Relaxed structures: I41/amd Sn(100) on P6/mmm ThNi2(10-10)

5 cells of Sn(100) on 6 of ThNi2(10-10), with [012] along [1-216]; the film is strained by +0.9% and −2.2% in the plane and +0.2% along its normal. The learned potential PET-MAD placed the film on the substrate, for up to three pairs of terminations. DFT then relaxed up to 6 Å on each side of the interface, with the rest of the substrate held and the rest of the film rigid, and the same atoms of each slab alone.

The interface (Ni48Sn40Th24), relaxed in r2SCAN+rVV10:
112
Lattice="7.5175 4.0658 0 -7.5175 8.1315 0 0 0 35.84" pbc="T T F"
Th -3.751 4.068 6.603
Th 0.008 4.068 6.603
Th 3.767 4.068 6.603
Th -7.51 8.133 6.603
Th -3.751 8.133 6.603
Th 0.008 8.133 6.603
Ni 1.881 2.026 7.253
Ni -1.878 6.092 7.253
Ni 1.881 6.092 7.253
Ni 5.64 6.092 7.253
Ni -1.878 10.158 7.253
Ni 1.881 10.158 7.253
Ni -1.876 4.058 8.634
Ni 1.883 4.058 8.634
Ni 5.642 4.058 8.634
Ni -5.634 8.124 8.634
Ni -1.876 8.124 8.634
Ni 1.883 8.124 8.634
Th -0.003 2.029 9.877
Th -3.762 6.095 9.877
Th -0.003 6.095 9.877
Th 3.756 6.095 9.877
Th -3.762 10.161 9.877
Th -0.003 10.161 9.877
Ni -1.883 4.065 10.989
Ni 1.876 4.065 10.989
Ni 5.634 4.065 10.989
Ni -5.642 8.131 10.989
Ni -1.883 8.131 10.989
Ni 1.876 8.131 10.989
Ni -1.879 2.033 12.148
Ni 1.879 2.033 12.148
Ni -5.638 6.099 12.148
Ni -1.879 6.099 12.148
Ni 1.879 6.099 12.148
Ni -1.879 10.164 12.148
Th 0 0 13.321
Th -3.759 4.066 13.321
Th 0 4.066 13.321
Th 3.759 4.066 13.321
Th -3.759 8.132 13.321
Th 0 8.132 13.321
Ni -1.901 2.128 14.486
Ni 1.872 2.079 14.474
Ni -1.869 5.946 14.47
Ni 1.849 6.041 14.484
Ni -1.867 10.238 14.481
Ni 1.875 10.152 14.494
Ni -1.868 8.078 15.398
Ni -5.632 8.158 15.619
Ni 5.641 4.138 15.654
Ni 1.856 8.115 15.698
Ni 1.838 4.045 15.789
Ni -1.832 4.053 15.865
Th 3.722 2.098 16.831
Th 3.725 6.125 16.757
Th -0.024 10.166 16.818
Th 0.021 1.964 16.895
Th -3.704 5.981 16.852
Th 0.033 6.097 16.856
Ni -1.959 8.239 17.669
Ni 5.456 4.147 18.02
Ni -5.556 7.818 17.956
Ni 1.768 8.116 18.106
Ni 1.437 3.897 18.266
Ni -1.304 4.033 18.266
Ni 2.049 1.705 19.245
Ni 2.584 6.019 19.234
Ni -1.989 6.228 19.227
Ni -3.609 4.243 19.321
Ni -1.869 10.267 19.47
Sn -0.35 8.164 19.648
Sn -0.079 12.132 19.644
Sn 5.196 6.22 19.723
Sn -3.508 8.3 19.694
Sn 3.542 3.67 19.826
Sn -5.409 5.979 19.852
Sn 0.255 5.062 20.179
Ni 0.049 2.503 20.263
Sn 2.296 7.344 21.334
Sn -2.554 5.374 21.495
Sn 1.722 1.273 21.778
Sn -1.565 10.033 21.995
Sn 3.884 4.655 22.723
Sn -0.528 3.026 22.784
Sn -5.612 6.589 22.883
Sn 0.281 8.153 23.562
Sn 4.242 7.489 23.711
Sn 6.914 4.15 23.831
Sn 1.092 5.229 23.771
Sn -2.723 7.263 23.779
Sn -3.949 10.053 23.931
Sn 1.83 2.111 26.614
Sn -1.177 2.924 26.614
Sn 5.17 4.255 26.611
Sn 2.163 5.069 26.611
Sn -0.844 5.882 26.611
Sn -3.851 6.695 26.611
Sn -6.858 7.508 26.611
Sn 3.334 7.803 26.614
Sn 0.327 8.616 26.614
Sn -2.68 9.43 26.614
Sn 3.028 1.79 29.395
Sn 0.021 2.603 29.395
Sn -2.986 3.416 29.395
Sn 6.928 3.782 29.379
Sn 3.92 4.596 29.379
Sn 0.914 5.409 29.379
Sn -2.094 6.222 29.379
Sn -5.101 7.035 29.379
Sn 1.525 8.295 29.395
Sn -1.482 9.108 29.395

The strained slab of I41/amd Sn(100) alone (Sn40), relaxed in r2SCAN+rVV10:
40
Lattice="7.5175 4.0658 0 -7.5175 8.1315 0 0 0 21.6" pbc="T T F"
Sn 2.088 2.098 6.426
Sn -0.92 2.91 6.424
Sn 3.59 7.788 6.424
Sn 0.583 8.601 6.426
Sn -2.423 9.415 6.428
Sn 5.458 4.231 6.497
Sn 2.451 5.045 6.503
Sn -0.558 5.859 6.501
Sn -3.565 6.672 6.494
Sn -6.571 7.484 6.491
Sn 2.731 1.906 9.309
Sn -0.276 2.719 9.308
Sn 4.068 4.594 9.261
Sn 1.06 5.407 9.264
Sn -1.946 6.221 9.26
Sn -4.953 7.034 9.255
Sn 4.235 7.598 9.308
Sn 1.227 8.411 9.309
Sn -1.78 9.224 9.311
Sn -0.443 11.912 9.256
Sn 1.909 2.134 12.272
Sn -1.098 2.947 12.272
Sn 5.249 4.278 12.269
Sn 2.242 5.091 12.269
Sn -0.765 5.904 12.269
Sn -3.772 6.718 12.269
Sn -6.779 7.531 12.269
Sn 3.412 7.826 12.272
Sn 0.405 8.639 12.272
Sn -2.602 9.452 12.272
Sn 7.006 3.805 15.037
Sn 3.999 4.618 15.037
Sn 0.992 5.431 15.037
Sn -2.015 6.245 15.037
Sn -5.022 7.058 15.037
Sn 3.107 1.813 15.053
Sn 0.1 2.626 15.053
Sn -2.907 3.439 15.053
Sn 1.603 8.318 15.053
Sn -1.404 9.131 15.053

The interface (Ni48Sn40Th24), relaxed in r2SCAN+rVV10:
112
Lattice="7.5175 4.0658 0 -7.5175 8.1315 0 0 0 38.4" pbc="T T F"
Ni -1.891 4.034 7.575
Ni 1.868 4.034 7.575
Ni 5.627 4.034 7.575
Ni -5.649 8.099 7.575
Ni -1.891 8.099 7.575
Ni 1.868 8.099 7.575
Th 0.002 2.016 8.625
Th -3.757 6.081 8.625
Th 0.002 6.081 8.625
Th 3.761 6.081 8.625
Th -3.757 10.147 8.625
Th 0.002 10.147 8.625
Ni -1.877 4.058 9.832
Ni 1.882 4.058 9.832
Ni 5.64 4.058 9.832
Ni -5.636 8.124 9.832
Ni -1.877 8.124 9.832
Ni 1.882 8.124 9.832
Ni 1.881 2.027 10.952
Ni -1.878 6.093 10.952
Ni 1.881 6.093 10.952
Ni 5.64 6.093 10.952
Ni -1.878 10.159 10.952
Ni 1.881 10.159 10.952
Th -0.001 4.063 12.168
Th 3.758 4.063 12.168
Th -3.759 8.129 12.168
Th -0.001 8.129 12.168
Th 3.758 8.129 12.168
Th 0 12.195 12.168
Ni -1.879 2.033 13.29
Ni 1.879 2.033 13.29
Ni -5.638 6.099 13.29
Ni -1.879 6.099 13.29
Ni 1.879 6.099 13.29
Ni -1.879 10.164 13.29
Ni -1.879 4.066 14.464
Ni 1.879 4.066 14.464
Ni 5.638 4.066 14.464
Ni -5.638 8.132 14.464
Ni -1.879 8.132 14.464
Ni 1.879 8.132 14.464
Th 0.004 2.075 15.645
Th -3.754 6.14 15.648
Th 3.754 2.086 15.666
Th 3.757 6.147 15.664
Th -0.008 6.155 15.659
Th 0 10.211 15.662
Ni 5.67 4.144 16.794
Ni -1.929 4.156 16.798
Ni 1.89 4.153 16.794
Ni -5.678 8.223 16.795
Ni -1.869 8.221 16.8
Ni 1.909 8.21 16.794
Ni -1.912 2.089 18.041
Ni -5.671 6.163 18.031
Ni 1.871 6.213 18.026
Ni -1.893 10.288 18.039
Ni 1.913 2.119 18.077
Ni -1.855 6.181 18.083
Th -0.015 4.084 19.018
Th -3.769 8.142 19.023
Th 0.01 0.16 19.139
Th -3.764 4.219 19.149
Th 3.764 4.254 19.123
Th 0.004 8.33 19.129
Ni 2.49 2.224 20.45
Ni -1.986 2.341 20.411
Ni 1.501 6.01 20.382
Ni -5.734 6.389 20.406
Ni -2.26 10.039 20.394
Ni -1.243 6.293 20.452
Sn 1.295 3.872 22.028
Sn -1.744 4.351 22.04
Sn 3.495 6.159 22.02
Sn -2.478 7.913 22.044
Sn -5.519 8.415 22.043
Sn -0.251 10.205 22.02
Sn -0.959 1.047 22.26
Sn 4.159 2.979 22.343
Sn -4.715 5.099 22.277
Sn 0.398 7.071 22.356
Sn 0.935 3.749 25
Sn -2.048 4.563 24.999
Sn 3.798 6.035 24.997
Sn -2.232 7.666 25.02
Sn -5.234 8.424 25.006
Sn -0.552 10.264 25.004
Sn -0.703 1.132 25.163
Sn 3.907 2.925 25.211
Sn 0.82 6.783 25.214
Sn 2.416 9.437 25.161
Sn 4.793 2.699 28.12
Sn 1.786 3.512 28.12
Sn -1.221 4.325 28.12
Sn -4.228 5.138 28.12
Sn 5.963 5.433 28.124
Sn 2.956 6.246 28.124
Sn -0.051 7.06 28.124
Sn -3.058 7.873 28.124
Sn -6.065 8.686 28.124
Sn 0.282 10.017 28.12
Sn -0.356 1.046 30.904
Sn 3.543 3.039 30.889
Sn 0.536 3.852 30.889
Sn -2.471 4.665 30.889
Sn 4.154 5.925 30.904
Sn 1.147 6.738 30.904
Sn -1.86 7.551 30.904
Sn -4.867 8.365 30.904
Sn 2.039 9.544 30.889
Sn -0.968 10.357 30.889

The interface (Ni48Sn40Th24), relaxed in r2SCAN+rVV10:
112
Lattice="7.5175 4.0658 0 -7.5175 8.1315 0 0 0 38.4" pbc="T T F"
Ni -1.862 2.024 7.305
Ni 1.897 2.024 7.305
Ni -5.62 6.09 7.305
Ni -1.862 6.09 7.305
Ni 1.897 6.09 7.305
Ni -1.862 10.156 7.305
Ni -1.883 4.056 8.278
Ni 1.876 4.056 8.278
Ni 5.635 4.056 8.278
Ni -5.641 8.121 8.278
Ni -1.883 8.121 8.278
Ni 1.876 8.121 8.278
Th 0.003 2.026 9.29
Th -3.755 6.092 9.29
Th 0.003 6.092 9.29
Th 3.762 6.092 9.29
Th -3.755 10.158 9.29
Th 0.003 10.158 9.29
Ni -1.88 4.059 10.592
Ni 1.879 4.059 10.592
Ni 5.638 4.059 10.592
Ni -5.639 8.124 10.592
Ni -1.88 8.124 10.592
Ni 1.879 8.124 10.592
Ni 1.878 2.027 11.694
Ni -1.88 6.093 11.694
Ni 1.878 6.093 11.694
Ni 5.637 6.093 11.694
Ni -1.88 10.158 11.694
Ni 1.878 10.158 11.694
Th 0 0 12.838
Th -3.759 4.066 12.838
Th 0 4.066 12.838
Th 3.759 4.066 12.838
Th -3.759 8.132 12.838
Th 0 8.132 12.838
Ni -1.879 2.033 14.012
Ni 1.879 2.033 14.012
Ni -5.638 6.099 14.012
Ni -1.879 6.099 14.012
Ni 1.879 6.099 14.012
Ni -1.879 10.164 14.012
Ni -1.87 4.069 15.178
Ni 1.881 4.068 15.179
Ni 5.633 4.06 15.185
Ni -5.631 8.135 15.178
Ni -1.874 8.133 15.199
Ni 1.862 8.136 15.182
Th 0.006 2.06 16.324
Th -0.01 6.135 16.329
Th 3.768 6.117 16.342
Th 0.005 10.178 16.321
Th 3.764 2.057 16.394
Th -3.762 6.131 16.385
Ni -1.893 4.118 17.529
Ni 5.623 4.091 17.544
Ni 1.919 4.151 17.537
Ni 1.872 8.124 17.542
Ni -5.55 8.18 17.535
Ni -1.937 8.191 17.574
Ni -1.85 2.065 19.031
Ni 1.916 2.112 18.984
Ni -5.581 6.115 19.006
Ni -1.959 6.146 19.082
Ni 1.873 6.126 19.111
Ni -1.9 10.198 19.117
Th -0.02 4.192 19.545
Th -7.454 8.137 19.5
Th -0.039 8.139 19.576
Th 3.752 8.109 19.592
Th 3.777 4.106 19.655
Th -3.755 8.223 19.736
Sn 1.593 2.1 21.575
Sn -1.654 1.924 21.716
Sn 1.76 10.067 21.669
Sn -2.277 5.981 21.766
Sn 2.042 6.34 21.771
Sn -1.499 10.469 21.802
Sn 0.049 4.358 22.849
Sn -0.338 7.915 22.852
Sn 3.563 3.995 23.003
Sn -4.48 8.216 23.068
Sn -3.518 5.16 24.627
Sn 5.91 5.615 24.784
Sn -1.714 10.683 24.971
Sn 1.253 0.79 25.425
Sn 3.083 6.469 25.53
Sn -0.686 4.32 25.637
Sn 0.104 7.238 25.606
Sn -2.94 8 25.647
Sn 1.209 10.02 25.578
Sn 2.404 3.527 25.692
Sn 0.394 1.053 28.458
Sn 3.734 3.197 28.455
Sn 0.727 4.01 28.455
Sn -2.28 4.823 28.455
Sn 4.904 5.931 28.458
Sn 1.897 6.745 28.458
Sn -1.11 7.558 28.458
Sn -4.117 8.371 28.458
Sn 2.23 9.702 28.455
Sn -0.777 10.515 28.455
Sn -1.415 1.544 31.239
Sn 2.484 3.537 31.223
Sn -0.523 4.35 31.223
Sn -3.53 5.163 31.223
Sn 3.095 6.423 31.239
Sn 0.088 7.237 31.239
Sn -2.919 8.05 31.239
Sn -5.926 8.863 31.239
Sn 0.981 10.042 31.223
Sn -2.026 10.855 31.223
